Relaxed point defects in Na3ErV2O8 (P21/c)

Each is one defect in a periodic cell, named by the atoms that it adds and removes. Nearby atoms may have rearranged, and its site needn't be the most stable one. Unless it was free, the lattice is the bulk crystal's, which may come from another functional.

Ca in place of one Na atom (CaEr8Na23O64V16, charge +1), relaxed in r2SCAN:
112
Lattice="0.3869 9.7011 7.142 -0.3869 9.7011 -7.142 -10.543 0 7.1592" pbc="T T T"
O -0.672 8.327 -5.318
O -1.99 10.953 -3.823
O -3.838 8.431 -3.342
O -1.246 8.349 -2.161
Na -0.143 6.224 -2.081
Na -0.165 15.9 -2.092
V -2.925 7.922 -1.969
O -5.229 11.077 -1.844
O -3.179 6.213 -1.721
Na -2.76 11.058 -1.48
O -1.669 3.522 -1.442
O -1.675 13.192 -1.417
O -3.517 8.75 -0.643
O -4.571 13.277 -0.183
Er -2.736 4.853 -0.006
Ca -10.921 9.706 0.021
Er -2.74 14.538 -0.007
Na -5.39 9.763 0.055
O -6.366 6.125 0.214
O -0.91 6.125 0.216
O -0.883 15.784 0.214
O -1.936 0.993 0.593
O -7.36 10.684 0.592
O -1.919 10.655 0.678
O -3.773 6.173 1.441
O -3.793 15.869 1.433
Na -8.074 8.25 1.529
Na -2.691 8.33 1.489
V -5.448 6.616 1.594
V 0 6.631 1.593
V -5.47 16.31 1.594
V -0.006 16.296 1.602
Na -2.774 18.003 1.556
O -2.293 3.49 1.742
O -7.838 13.142 1.74
O -2.298 13.192 1.725
O -5.662 8.332 1.848
O -0.247 8.346 1.853
V -8.042 11.42 1.921
V -2.529 1.783 1.971
O -9.732 10.903 1.979
V -2.541 11.485 1.989
Na -5.299 3.479 2.112
Na -5.322 13.173 2.099
O -4.19 1.339 2.164
O -4.22 11.045 2.157
O -6.072 5.814 2.921
O -0.603 5.817 2.923
O -6.095 15.475 2.902
O -0.622 15.5 2.93
O -7.169 10.889 3.312
O -1.636 11.008 3.385
Na -2.555 4.906 3.548
Er 0.167 9.724 3.542
Na -7.968 4.822 3.604
Er -10.707 9.674 3.614
Er -5.269 9.697 3.576
Na -7.988 14.497 3.605
Na -2.566 14.568 3.557
Er -5.269 19.399 3.577
O -8.905 8.389 3.769
O -3.372 8.503 3.832
O -9.919 3.901 4.227
O -9.936 13.581 4.234
O -4.467 13.584 4.235
O -4.444 3.923 4.253
O -6.321 8.355 4.999
Na -5.239 15.913 5.042
O -6.347 18.058 4.991
Na -5.217 6.227 5.059
V -7.999 7.912 5.166
V -2.502 7.977 5.227
O -0.811 8.492 5.17
V -8.009 17.615 5.183
O -10.291 11.053 5.302
O -4.883 11.064 5.303
O -8.242 6.206 5.43
O -2.705 6.256 5.415
O -8.246 15.909 5.411
Na -7.764 1.401 5.588
V -10.536 3.103 5.553
V -5.072 3.089 5.561
Na -2.469 11.138 5.625
V -10.541 12.767 5.564
V -5.093 12.781 5.561
O -6.75 3.531 5.718
Na -7.848 11.069 5.656
O -6.768 13.226 5.711
O -8.622 8.741 6.477
O -3.185 8.72 6.552
O -8.604 18.401 6.561
O -9.663 3.615 6.944
O -9.632 13.273 6.941
O -4.175 13.269 6.942
Na -5.157 9.635 7.098
Er -7.802 4.859 7.162
Na -10.537 9.706 7.161
Er -7.805 14.544 7.159
O -5.973 6.121 7.339
O -7.03 10.65 7.79
O -8.866 6.204 8.573
Na -7.781 8.34 8.637
O -8.875 15.874 8.594
O -7.36 13.185 8.874
O -5.315 8.322 8.998
V -7.617 11.475 9.118
Na -10.396 13.177 9.237
Na -10.379 3.506 9.251
O -9.295 11.05 9.314
O -6.699 10.965 10.489
O -8.548 8.448 10.977
O -9.866 11.072 12.473

Ca in place of one Na atom (CaEr8Na23O64V16, atomic moments summing to 0.9 μB), relaxed in r2SCAN:
112
Lattice="0.3869 9.7011 7.142 -0.3869 9.7011 -7.142 -10.543 0 7.1592" pbc="T T T"
O -0.674 8.33 -5.316
O -1.99 10.953 -3.812
O -3.836 8.431 -3.344
O -1.244 8.349 -2.156
Na -0.145 6.22 -2.083
Na -0.164 15.902 -2.091
V -2.925 7.922 -1.968
O -5.224 11.077 -1.845
O -3.182 6.212 -1.718
Na -2.758 11.057 -1.485
O -1.675 3.526 -1.446
O -1.679 13.191 -1.42
O -3.517 8.751 -0.641
O -4.57 13.281 -0.184
Er -2.73 4.844 -0.002
Ca -10.924 9.709 0.022
Er -2.737 14.544 -0.01
Na -5.392 9.762 0.053
O -6.361 6.121 0.214
O -0.909 6.125 0.215
O -0.882 15.779 0.208
O -1.934 0.994 0.594
O -7.356 10.684 0.589
O -1.917 10.658 0.672
O -3.767 6.172 1.445
O -3.789 15.869 1.437
Na -8.077 8.253 1.527
Na -2.692 8.332 1.491
V -5.445 6.615 1.595
V 0.001 6.631 1.593
V -5.469 16.308 1.594
V -0.007 16.293 1.603
Na -2.773 18.01 1.554
O -2.29 3.498 1.743
O -7.837 13.149 1.74
O -2.299 13.194 1.724
O -5.66 8.333 1.848
O -0.25 8.347 1.853
V -8.04 11.42 1.922
V -2.532 1.784 1.975
O -9.737 10.901 1.977
V -2.541 11.485 1.987
Na -5.294 3.475 2.109
Na -5.325 13.17 2.096
O -4.199 1.333 2.162
O -4.222 11.042 2.151
O -6.069 5.813 2.925
O -0.603 5.818 2.925
O -6.095 15.473 2.905
O -0.627 15.499 2.936
O -7.167 10.888 3.319
O -1.635 11.006 3.384
Na -2.556 4.91 3.543
Na -7.967 4.823 3.603
Er -10.714 9.676 3.605
Er -5.27 9.698 3.576
Er 0.175 9.721 3.551
Na -7.988 14.494 3.609
Na -2.566 14.568 3.559
O -8.906 8.392 3.77
O -3.373 8.506 3.828
O -9.914 3.9 4.22
O -4.442 3.923 4.249
O -9.938 13.58 4.23
O -4.467 13.584 4.23
O -6.318 8.357 5.002
Na -5.245 15.917 5.044
O -6.34 18.066 4.993
Na -5.215 6.228 5.06
V -8 7.912 5.167
V -2.503 7.978 5.228
O -0.808 8.496 5.175
V -8.008 17.615 5.183
O -10.291 11.052 5.301
O -4.879 11.063 5.303
O -8.242 6.202 5.431
O -2.707 6.251 5.414
O -8.25 15.9 5.414
Na -7.766 1.394 5.591
V -10.536 3.106 5.551
V -5.071 3.09 5.559
Na -2.461 11.137 5.63
V -10.543 12.767 5.561
V -5.093 12.781 5.559
O -6.752 3.53 5.714
Na -7.848 11.067 5.655
O -6.771 13.225 5.709
O -8.625 8.738 6.484
O -3.188 8.721 6.557
O -8.61 18.402 6.565
O -9.663 3.619 6.947
O -9.635 13.272 6.94
O -4.176 13.272 6.942
Na -5.155 9.635 7.098
Er -7.805 4.853 7.164
Na -10.536 9.707 7.162
Er -7.811 14.552 7.156
O -5.972 6.116 7.339
O -7.028 10.649 7.789
O -8.864 6.205 8.574
Na -7.782 8.339 8.642
O -8.869 15.869 8.599
O -7.358 13.186 8.873
O -5.316 8.322 8.997
V -7.618 11.476 9.119
Na -10.38 3.501 9.249
Na -10.396 13.181 9.237
O -9.3 11.05 9.31
O -6.702 10.967 10.493
Er -4.884 9.698 10.719
O -8.55 8.449 10.968
O -9.868 11.07 12.471

Ca in place of one Na atom (CaEr8Na23O64V16, charge +1), loosely relaxed in HSE06:
112
Lattice="0.3869 9.7011 7.142 -0.3869 9.7011 -7.142 -10.543 0 7.1592" pbc="T T T"
O -0.603 8.311 -5.313
O -2.072 10.98 -3.683
O -3.883 8.406 -3.386
O -1.329 8.348 -2.249
Na -0.149 6.253 -2.079
Na -0.157 15.924 -2.123
V -2.974 7.925 -2.023
O -5.144 11.051 -1.901
O -3.222 6.244 -1.702
O -1.668 3.523 -1.413
Ca -2.785 11.07 -1.418
O -1.662 13.144 -1.339
O -3.526 8.85 -0.737
O -4.437 13.156 -0.273
Na -5.682 9.451 -0.2
Er -2.736 4.846 0.002
Er -2.718 14.584 0.007
O -6.352 6.116 0.222
O -0.929 6.152 0.207
O -0.869 15.792 0.208
O -7.401 10.651 0.669
O -1.91 10.684 0.674
O -1.906 0.947 0.757
O -3.793 6.181 1.44
Na -2.685 8.353 1.43
O -3.803 15.881 1.419
Na -8.186 8.324 1.533
Na -2.698 18.032 1.475
V -5.462 6.617 1.597
V -0.014 6.633 1.577
V -5.473 16.297 1.584
V 0.011 16.307 1.589
O -2.318 3.469 1.75
O -7.764 13.166 1.731
O -2.281 13.191 1.747
O -5.69 8.323 1.825
O -0.224 8.333 1.86
V -2.547 1.777 2.034
V -7.999 11.466 1.98
V -2.507 11.5 2.019
Na -5.335 3.466 2.079
Na -5.307 13.164 2.084
O -4.206 1.347 2.171
O -9.668 11.047 2.179
O -4.157 11.081 2.208
O -6.077 5.822 2.911
O -0.62 5.811 2.881
O -6.083 15.493 2.893
O -0.606 15.514 2.902
O -7.094 10.965 3.346
Na -2.693 5.058 3.42
O -1.604 11.002 3.375
Na -8.082 4.959 3.503
Er -5.263 9.702 3.549
Er -10.734 9.697 3.555
Na -7.995 14.514 3.598
Na -2.52 14.533 3.611
O -8.924 8.44 3.826
O -3.428 8.433 3.785
O -4.486 3.897 4.239
O -4.47 13.587 4.244
O -9.93 3.9 4.268
O -9.951 13.584 4.278
O -6.339 8.386 4.993
O -0.87 8.366 5.003
Na -5.262 15.873 5.037
O -6.329 18.07 5.007
Na -5.266 6.228 5.064
V -8.002 7.948 5.188
V -2.54 7.942 5.165
V -7.998 17.625 5.185
O -10.377 11.054 5.339
O -4.858 11.072 5.292
O -8.22 6.244 5.434
O -2.775 6.238 5.423
O -8.226 15.922 5.427
V -5.058 3.051 5.538
V -10.545 3.088 5.573
V -10.525 12.764 5.593
V -5.069 12.773 5.554
Na -7.901 1.397 5.686
Na -7.788 11.073 5.654
Na -2.398 11.081 5.724
O -6.732 13.219 5.738
O -6.703 3.47 5.795
O -8.59 8.759 6.504
O -3.141 8.762 6.473
O -8.597 18.424 6.503
O -9.648 3.584 6.945
O -4.16 13.263 6.924
Na -5.161 9.6 7.049
O -9.604 13.231 6.951
Na 0.362 9.658 7.108
Er -7.821 4.843 7.153
Er -7.796 14.547 7.153
O -5.952 6.061 7.349
Na -10.343 9.903 7.365
O -6.997 10.669 7.847
O -8.896 6.184 8.554
O -8.866 15.865 8.597
Na -7.789 8.299 8.66
O -7.39 13.177 8.89
O -5.355 8.3 8.955
V -7.619 11.478 9.148
Na -10.395 3.5 9.258
O -9.286 11.025 9.303
Na -10.371 13.192 9.268
O -6.732 10.985 10.531
Er -4.939 9.681 10.652
Er -10.34 9.697 10.757
O -8.51 8.434 10.962
O -9.921 11.085 12.467

Ca in place of one Na atom (CaEr8Na23O64V16, atomic moments summing to 0.9 μB), loosely relaxed in HSE06:
112
Lattice="0.3869 9.7011 7.142 -0.3869 9.7011 -7.142 -10.543 0 7.1592" pbc="T T T"
O -0.603 8.315 -5.303
Er -0.222 9.709 -3.582
O -2.097 11.001 -3.642
O -3.852 8.403 -3.381
O -1.296 8.324 -2.228
Na -0.137 6.243 -2.08
Na -0.172 15.904 -2.09
V -2.952 7.937 -2.008
O -5.19 10.989 -1.925
O -3.219 6.253 -1.694
O -1.684 3.51 -1.41
Ca -2.977 11.22 -1.329
O -1.608 13.162 -1.35
O -3.509 8.854 -0.721
O -4.308 13.035 -0.319
Na -5.677 9.498 -0.212
Er -2.728 4.855 0.004
Er -2.77 14.519 -0.009
O -6.347 6.139 0.201
O -0.931 6.162 0.217
O -0.886 15.786 0.232
O -7.431 10.632 0.69
O -1.91 10.693 0.69
O -1.874 0.935 0.794
O -3.8 6.184 1.441
Na -2.688 8.367 1.438
O -3.805 15.862 1.418
Na -8.195 8.319 1.544
Na -2.703 18.012 1.468
V -5.466 6.641 1.582
V -0.014 6.643 1.588
V -5.473 16.292 1.577
V 0.001 16.306 1.597
O -2.3 3.467 1.734
O -7.769 13.159 1.736
O -5.681 8.349 1.81
O -2.257 13.193 1.78
O -0.233 8.345 1.868
V -8.015 11.463 1.996
V -2.499 11.505 2.039
Na -5.28 13.136 1.961
O -4.2 1.343 2.138
V -2.542 1.78 2.051
Na -5.305 3.476 2.056
O -9.687 11.055 2.196
O -4.147 11.075 2.233
O -0.615 5.818 2.896
O -6.116 5.865 2.887
O -6.088 15.498 2.891
O -0.606 15.519 2.921
Na -2.67 5.047 3.425
O -7.099 10.962 3.357
O -1.597 10.991 3.394
Na -7.996 4.833 3.614
Er -5.267 9.705 3.556
Na -7.962 14.493 3.613
Na -2.545 14.571 3.592
O -3.434 8.428 3.787
O -8.93 8.466 3.839
O -4.447 3.927 4.139
O -4.484 13.579 4.208
O -9.944 3.902 4.28
O -9.918 13.587 4.27
Na -5.256 6.21 5.035
O -6.339 8.382 4.997
O -0.868 8.37 5.003
Na -5.25 15.89 5.024
O -6.335 18.04 4.986
V -2.536 7.945 5.167
V -8.009 7.951 5.191
V -8.001 17.612 5.181
O -10.289 11.057 5.326
O -4.854 11.074 5.296
V -5.139 3.108 5.436
O -2.766 6.245 5.427
O -8.243 6.252 5.433
O -8.234 15.911 5.431
V -5.07 12.78 5.533
V -10.556 3.089 5.586
Na -7.807 11.076 5.643
V -10.485 12.76 5.586
Na -7.855 1.406 5.676
O -6.73 13.227 5.732
O -6.833 3.504 5.788
Na -2.396 11.071 5.756
O -8.587 8.75 6.52
O -3.139 8.77 6.472
O -8.588 18.416 6.502
O -9.571 13.236 6.949
O -4.159 13.289 6.895
O -9.694 3.609 6.967
Na -5.172 9.59 7.046
Er -7.824 4.835 7.148
Er -7.784 14.557 7.169
Na -10.529 19.382 7.157
O -5.952 6.055 7.34
Na -10.378 9.881 7.331
O -7.012 10.671 7.813
O -8.902 6.203 8.565
O -8.874 15.862 8.591
Na -7.772 8.297 8.673
O -5.337 8.292 8.943
O -7.367 13.174 8.894
V -7.625 11.472 9.124
Na -10.392 3.515 9.269
O -9.296 11.035 9.293
Na -10.368 13.217 9.263
O -6.751 10.948 10.496
Er -4.907 9.707 10.688
Er -10.329 9.704 10.763
O -8.518 8.423 10.96
O -9.908 11.086 12.483

F in place of one O atom (Er8FNa24O63V16, charge -1, atomic moments summing to 1.9 μB), loosely relaxed in r2SCAN:
112
Lattice="0.3869 9.7011 7.142 -0.3869 9.7011 -7.142 -10.543 0 7.1592" pbc="T T T"
O -0.632 8.339 -5.311
O -2.023 10.97 -3.762
O -3.834 8.455 -3.377
O -1.265 8.344 -2.183
Na -0.18 6.2 -2.08
Na -0.146 15.945 -2.089
V -2.942 7.924 -1.993
O -3.226 6.219 -1.763
O -5.215 11.058 -1.833
Na -2.776 11.056 -1.476
O -1.686 3.478 -1.424
O -1.685 13.203 -1.417
O -3.538 8.743 -0.659
O -4.566 13.282 -0.187
Er -2.704 4.872 -0.018
Na -10.903 9.739 0.035
Na -5.45 9.698 0.009
Er -2.745 14.554 0.003
O -0.975 6.065 0.131
O -6.362 6.119 0.198
O -0.9 15.813 0.195
O -1.925 0.962 0.673
O -7.387 10.623 0.666
O -1.951 10.698 0.65
O -3.803 6.178 1.448
O -3.759 15.919 1.429
Na -8.153 8.322 1.5
Na -2.61 8.297 1.459
Na -2.692 18.058 1.474
V -5.471 6.619 1.595
V -5.447 16.324 1.586
V -0.002 16.327 1.58
O -2.282 3.493 1.748
O -2.312 13.208 1.741
O -5.712 8.331 1.85
O -7.714 13.143 1.751
O -0.293 8.462 1.889
V -2.536 1.786 1.996
V -7.992 11.444 1.994
V -2.564 11.492 1.987
Na -5.308 3.499 2.102
Na -5.315 13.197 2.114
O -4.217 1.36 2.165
O -9.685 11.037 2.155
O -4.244 11.058 2.156
O -6.101 5.801 2.914
O -6.049 15.485 2.902
O -0.614 15.511 2.905
F -0.682 5.82 3.061
O -7.113 10.923 3.39
O -1.667 10.992 3.371
Er 0.158 9.682 3.534
Na -8.042 14.607 3.507
Na -8.005 4.826 3.603
Na -2.557 4.859 3.576
Er -10.735 9.699 3.59
Er -5.264 9.692 3.58
Na -2.546 14.559 3.569
O -8.911 8.423 3.794
O -3.432 8.432 3.775
O -9.939 3.896 4.238
O -4.466 3.896 4.238
O -9.953 13.61 4.231
O -4.458 13.585 4.246
Na -5.237 6.203 5.043
O -6.332 8.356 5.012
O -0.872 8.356 5.028
Na -5.238 15.899 5.041
O -6.319 18.057 5.002
V -8.011 7.915 5.181
V -2.546 7.928 5.17
V -7.999 17.632 5.177
O -10.29 11.073 5.317
O -4.841 11.051 5.315
O -8.241 6.205 5.426
O -2.803 6.216 5.419
O -8.247 15.914 5.41
V -10.541 3.075 5.571
V -5.075 3.072 5.564
V -10.548 12.786 5.559
V -5.084 12.767 5.567
Na -7.86 1.372 5.677
O -6.745 3.492 5.729
Na -7.843 11.052 5.672
Na -2.383 11.06 5.674
O -6.767 13.203 5.718
O -8.633 8.72 6.511
O -3.172 8.748 6.49
O -8.611 18.434 6.512
O -9.614 3.562 6.948
O -9.649 13.3 6.942
O -4.207 13.265 6.958
Na -5.109 9.678 7.139
Er -7.803 14.552 7.14
Er -7.804 4.865 7.202
Na -10.514 9.771 7.229
O -5.919 6.106 7.327
O -7.024 10.648 7.813
V -10.46 6.674 8.646
O -8.868 15.894 8.566
O -8.711 6.098 8.661
Na -7.784 8.291 8.659
O -7.36 13.193 8.876
O -5.329 8.333 8.987
V -7.62 11.483 9.138
Na -10.356 3.5 9.212
O -9.296 11.092 9.317
Na -10.399 13.197 9.262
O -6.719 10.977 10.524
Er -4.891 9.705 10.716
O -8.509 8.457 10.95
O -9.912 11.075 12.473

F in place of one O atom (Er8FNa24O63V16, atomic moments summing to 1 μB), loosely relaxed in r2SCAN:
112
Lattice="0.3869 9.7011 7.142 -0.3869 9.7011 -7.142 -10.543 0 7.1592" pbc="T T T"
O -0.625 8.342 -5.3
O -2.016 10.979 -3.768
Er -0.193 9.699 -3.558
O -3.828 8.434 -3.39
O -1.261 8.353 -2.171
Na -0.173 6.211 -2.064
Na -0.116 15.943 -2.053
V -2.936 7.927 -1.998
O -5.222 11.061 -1.845
O -3.195 6.22 -1.744
Na -2.776 11.061 -1.473
O -1.677 3.501 -1.417
O -1.682 13.212 -1.432
O -3.551 8.755 -0.681
O -4.563 13.275 -0.203
Er -2.714 4.875 -0.005
Na -5.479 9.677 -0.013
Er -2.737 14.553 -0.004
Na -10.869 9.777 0.078
O -6.364 6.13 0.201
O -0.941 6.101 0.211
O -0.911 15.826 0.208
O -1.913 0.973 0.664
O -7.392 10.634 0.656
O -1.943 10.683 0.656
O -3.795 6.19 1.439
Na -2.694 8.341 1.444
O -3.78 15.89 1.43
V 0.073 6.717 1.541
Na -8.166 8.324 1.485
Na -2.686 18.044 1.464
V -5.47 6.624 1.596
V -5.46 16.318 1.59
V -0.004 16.331 1.59
O -2.274 3.501 1.741
O -7.753 13.16 1.743
O -2.31 13.2 1.736
O -0.347 8.401 1.848
O -5.714 8.336 1.851
V -2.527 1.789 1.989
V -8.006 11.45 1.98
V -2.551 11.487 1.99
Na -5.311 3.49 2.097
O -9.689 11.022 2.136
Na -5.292 13.182 2.084
O -4.207 1.357 2.153
O -4.228 11.048 2.165
O -6.094 5.798 2.911
O -6.077 15.497 2.911
O -0.613 15.512 2.914
F -0.636 5.818 3.029
O -7.122 10.947 3.375
O -1.644 10.987 3.372
Na -8.015 4.848 3.585
Na -2.543 4.842 3.579
Er -5.278 9.696 3.58
Er 0.175 9.704 3.566
Na -2.559 14.582 3.552
Na -7.892 14.4 3.693
O -8.911 8.43 3.806
O -3.454 8.427 3.772
O -9.938 3.898 4.239
O -4.468 3.897 4.232
O -9.955 13.623 4.211
O -4.464 13.599 4.234
Na -5.242 6.221 5.042
O -0.869 8.336 4.966
O -6.345 8.379 5.032
O -6.339 18.064 4.975
Na -5.232 15.929 5.052
V -8.014 17.62 5.148
V -8.019 7.92 5.195
V -2.546 7.925 5.153
O -10.278 11.084 5.312
O -4.849 11.072 5.306
O -8.237 6.204 5.429
O -2.794 6.213 5.409
O -8.239 15.908 5.417
V -10.545 12.797 5.544
V -10.543 3.075 5.564
V -5.076 3.071 5.553
V -5.086 12.786 5.557
Na -7.845 1.358 5.657
O -6.755 3.492 5.722
Na -7.835 11.056 5.663
Na -2.388 11.073 5.672
O -6.773 13.226 5.697
O -8.658 8.708 6.528
O -3.144 8.756 6.477
O -8.627 18.438 6.472
O -9.626 3.569 6.943
O -9.648 13.315 6.926
O -4.198 13.289 6.945
Na -5.076 9.698 7.137
Er -7.797 4.835 7.159
Na -10.481 9.83 7.25
Er -7.801 14.559 7.161
O -5.958 6.105 7.341
O -7.014 10.646 7.796
O -8.831 6.148 8.583
Na -7.727 8.314 8.637
O -8.869 15.893 8.574
O -7.375 13.178 8.877
O -5.32 8.331 8.977
V -7.626 11.465 9.121
Na -10.358 3.475 9.199
O -9.308 11.043 9.279
Na -10.398 13.198 9.253
O -6.73 10.948 10.503
Er -4.877 9.702 10.704
O -8.546 8.405 10.907
O -9.908 11.065 12.455

F in place of one O atom (Er20FNa60O159V40, charge +1), relaxed in r2SCAN:
280
Lattice="11.3168 9.7011 7.1249 11.3168 -9.7011 7.1249 16.008 0 -7.1677" pbc="T T T"
O 15.755 -1.364 -5.328
V 18.953 1.766 -5.202
O 17.284 1.299 -5.046
O 14.399 1.299 -3.809
O 19.85 1.287 -3.808
Er 10.743 0.008 -3.588
Er 16.21 -0.01 -3.599
O 18.044 -1.265 -3.404
O 12.583 -1.247 -3.387
O 22.467 3.912 -2.943
O 9.692 -1.34 -2.175
O 15.157 -1.332 -2.166
O 20.619 -1.331 -2.179
Na 16.246 -3.477 -2.12
Na 21.707 -3.47 -2.139
V 13.475 -1.764 -2.001
V 18.94 -1.766 -2.014
O 11.173 1.369 -1.851
O 16.654 1.399 -1.894
O 22.104 1.379 -1.877
O 18.7 -3.477 -1.758
O 24.162 -3.481 -1.763
O 24.158 6.226 -1.764
V 16.383 3.108 -1.658
V 21.857 3.088 -1.621
Na 8.166 1.359 -1.491
Na 13.621 1.366 -1.5
Na 19.097 1.357 -1.505
Na 24.553 1.374 -1.51
O 14.703 3.514 -1.458
O 20.169 3.515 -1.468
O 7.403 -0.948 -0.684
O 12.862 -0.949 -0.677
O 18.324 -0.942 -0.695
O 23.772 -0.937 -0.723
O 17.292 3.641 -0.291
O 22.733 -6.14 -0.208
O 11.822 3.591 -0.212
O 22.75 3.59 -0.232
Er 24.515 -4.886 -0.063
Na 21.842 0.001 -0.052
Er 13.663 -4.839 -0.018
Er 19.134 -4.837 -0.024
Na 5.485 -0.003 -0.01
Na 10.935 0 -0.013
Na 16.394 0.016 -0.035
Er 13.655 4.855 -0.012
Er 19.15 4.865 -0.007
Er 24.594 4.855 -0.037
O 10.037 -3.573 0.173
O 15.5 -3.578 0.177
O 20.987 -3.59 0.163
O 26.411 -3.565 0.206
O 20.975 6.137 0.153
O 26.429 6.115 0.157
O 25.407 -8.715 0.615
O 3.576 0.971 0.641
O 14.467 0.962 0.634
O 19.93 0.956 0.634
O 25.401 0.955 0.627
O 9.011 0.955 0.65
O 28.936 -3.423 1.322
O 7.146 -3.504 1.407
O 12.612 -3.501 1.407
O 18.081 -3.496 1.392
O 23.564 -3.502 1.392
Na 8.247 -1.368 1.449
Na 19.168 -1.36 1.449
Na 24.523 -1.289 1.418
O 18.07 6.205 1.386
O 23.547 6.204 1.386
O 29.004 6.198 1.375
Na 24.631 8.346 1.443
V 27.314 -3.011 1.505
Na 2.778 -1.366 1.463
Na 13.701 -1.358 1.465
V 21.869 6.633 1.547
V 27.325 6.625 1.544
V 5.468 -3.073 1.578
V 10.931 -3.073 1.563
V 16.399 -3.069 1.561
V 21.877 -3.078 1.552
V 16.392 6.634 1.569
O 14.106 -6.206 1.711
O 19.564 -6.214 1.699
O 25.073 -6.178 1.692
O 8.632 3.487 1.723
O 14.106 3.492 1.71
O 19.559 3.486 1.703
O 25.032 3.486 1.697
O 5.223 -1.361 1.832
O 10.689 -1.363 1.827
O 16.15 -1.358 1.812
O 21.636 -1.365 1.796
O 27.046 -1.358 1.756
O 21.627 8.345 1.805
V 19.319 -7.927 1.949
V 24.8 -7.898 1.942
V 30.248 1.776 1.927
Na 27.504 -6.365 1.998
V 8.397 1.773 1.973
V 13.857 1.778 1.959
V 19.315 1.773 1.957
V 24.793 1.776 1.953
Na 27.484 3.499 2.045
O 23.127 -8.33 2.127
Na 16.55 -6.207 2.068
Na 21.984 -6.224 2.086
O 6.717 1.346 2.137
O 12.179 1.346 2.132
O 17.635 1.348 2.118
O 23.119 1.335 2.119
O 28.563 1.336 2.086
Na 5.652 3.48 2.075
Na 11.081 3.488 2.081
Na 16.553 3.496 2.056
Na 22.015 3.481 2.066
O 4.86 -3.897 2.901
O 10.309 -3.898 2.879
O 15.788 -3.886 2.887
O 21.254 -3.893 2.873
O 10.313 5.814 2.893
O 15.786 5.814 2.893
O 21.248 5.806 2.862
O 26.718 5.803 2.868
F 26.667 -3.852 2.97
O 20.225 -8.425 3.333
O 14.753 1.265 3.343
O 20.213 1.265 3.343
O 25.697 1.264 3.338
O 31.135 1.253 3.313
O 9.29 1.268 3.364
Na 8.379 -4.837 3.542
Na 13.861 -4.838 3.548
Na 19.324 -4.845 3.546
Er 16.586 0.001 3.549
Er 22.046 0.003 3.544
Na 24.789 4.859 3.536
Na 30.254 4.86 3.523
Na 24.769 -4.901 3.57
Er 5.671 0.002 3.558
Er 11.123 0.005 3.556
Er 27.547 0.048 3.579
Na 8.401 4.85 3.57
Na 19.33 4.849 3.551
Na 13.868 4.852 3.559
Na 30.401 -5.081 3.706
O 7.503 -1.272 3.742
O 18.419 -1.267 3.746
O 23.882 -1.273 3.726
O 29.321 -1.314 3.681
O 18.431 8.439 3.731
O 12.949 -1.272 3.773
O 28.261 -5.756 4.119
O 11.926 -5.785 4.218
O 17.393 -5.797 4.206
O 22.84 -5.803 4.204
O 11.929 3.92 4.213
O 17.395 3.902 4.198
O 22.863 3.9 4.196
O 28.33 3.9 4.19
O 33.79 3.903 4.201
O 26.475 -1.375 4.896
O 31.913 -1.345 4.91
Na 11.171 -3.48 4.978
Na 16.632 -3.467 5.019
Na 22.088 -3.485 5.016
Na 33.035 -3.461 4.982
O 10.074 -1.349 4.985
O 15.519 -1.331 4.986
O 21.001 -1.345 4.961
Na 11.17 6.228 5.024
Na 16.635 6.223 5.025
Na 22.098 6.221 5.004
O 15.54 8.366 4.972
Na 27.611 -3.465 5.111
V 8.394 -1.768 5.136
V 19.321 -1.771 5.131
V 24.79 -1.776 5.104
V 30.242 -1.793 5.072
V 13.861 7.937 5.138
V 19.33 7.932 5.117
V 13.844 -1.771 5.161
O 33.409 1.365 5.246
O 11.565 -8.312 5.293
O 17.041 -8.329 5.277
O 11.572 1.382 5.274
O 17.027 1.372 5.273
O 22.494 1.367 5.267
O 27.973 1.371 5.276
O 13.601 -3.487 5.406
O 19.075 -3.482 5.386
O 24.547 -3.488 5.358
O 30.019 -3.501 5.356
O 13.614 6.225 5.392
O 19.082 6.222 5.376
O 24.544 6.226 5.372
V 11.312 -6.603 5.539
V 16.785 -6.622 5.526
V 22.237 -6.623 5.532
V 11.319 3.092 5.532
V 16.785 3.085 5.523
V 22.25 3.081 5.52
V 27.718 3.092 5.519
V 33.162 3.072 5.508
Na 14.017 -8.35 5.632
Na 14.023 1.375 5.628
Na 19.472 1.371 5.642
Na 24.931 1.382 5.637
Na 30.414 1.354 5.617
Na 35.871 1.363 5.6
O 9.63 -6.178 5.701
O 15.095 -6.201 5.69
O 20.557 -6.199 5.7
O 9.637 3.51 5.707
O 15.106 3.513 5.695
O 20.571 3.51 5.686
O 26.041 3.516 5.682
O 31.487 3.5 5.667
O 29.619 -0.967 6.388
O 24.198 -0.947 6.43
O 35.107 -0.94 6.426
O 13.22 -0.962 6.489
O 18.709 -0.951 6.454
O 13.248 8.76 6.459
O 12.194 -6.07 6.932
O 17.671 -6.106 6.913
O 12.219 3.584 6.922
O 17.685 3.591 6.908
O 23.151 3.587 6.905
O 28.612 3.602 6.901
Er 14.078 -4.882 7.095
Er 19.515 -4.845 7.119
Na 16.794 0.015 7.117
Na 22.26 0.005 7.112
Na 27.73 0.02 7.125
Na 33.176 0.003 7.088
Er 14.051 4.857 7.116
Er 19.52 4.857 7.107
Na 11.307 9.69 7.113
Na 11.379 0.133 7.166
O 15.863 -3.575 7.318
O 21.341 -3.571 7.311
O 26.799 -3.57 7.313
O 15.884 6.124 7.318
O 31.243 0.949 7.75
O 14.853 0.956 7.773
O 20.326 0.956 7.774
O 25.79 0.964 7.763
O 18.442 -3.518 8.545
O 23.922 -3.498 8.524
Na 30.485 -1.362 8.546
Na 19.553 -1.369 8.587
Na 25.019 -1.356 8.582
Na 14.149 -1.317 8.59
V 16.766 -3.081 8.709
V 22.244 -3.068 8.696
O 19.953 3.488 8.839
O 14.461 -6.209 8.856
O 27.469 -1.356 8.944
O 14.487 3.485 8.852
O 16.536 -1.366 8.955
O 22.005 -1.356 8.952
V 19.711 1.777 9.094
V 25.18 1.783 9.088
O 28.958 1.35 9.244
Na 16.945 3.496 9.207
Na 22.404 3.494 9.198
O 18.028 1.35 9.26
O 23.501 1.355 9.261
O 16.138 -3.9 10.025
O 20.609 1.277 10.483
O 26.082 1.276 10.472
Er 16.98 0.003 10.676
Er 22.444 0.012 10.679
Er 27.913 0.004 10.674
O 18.809 -1.263 10.886
O 24.279 -1.255 10.877
O 21.391 -1.331 12.107
V 19.712 -1.764 12.273
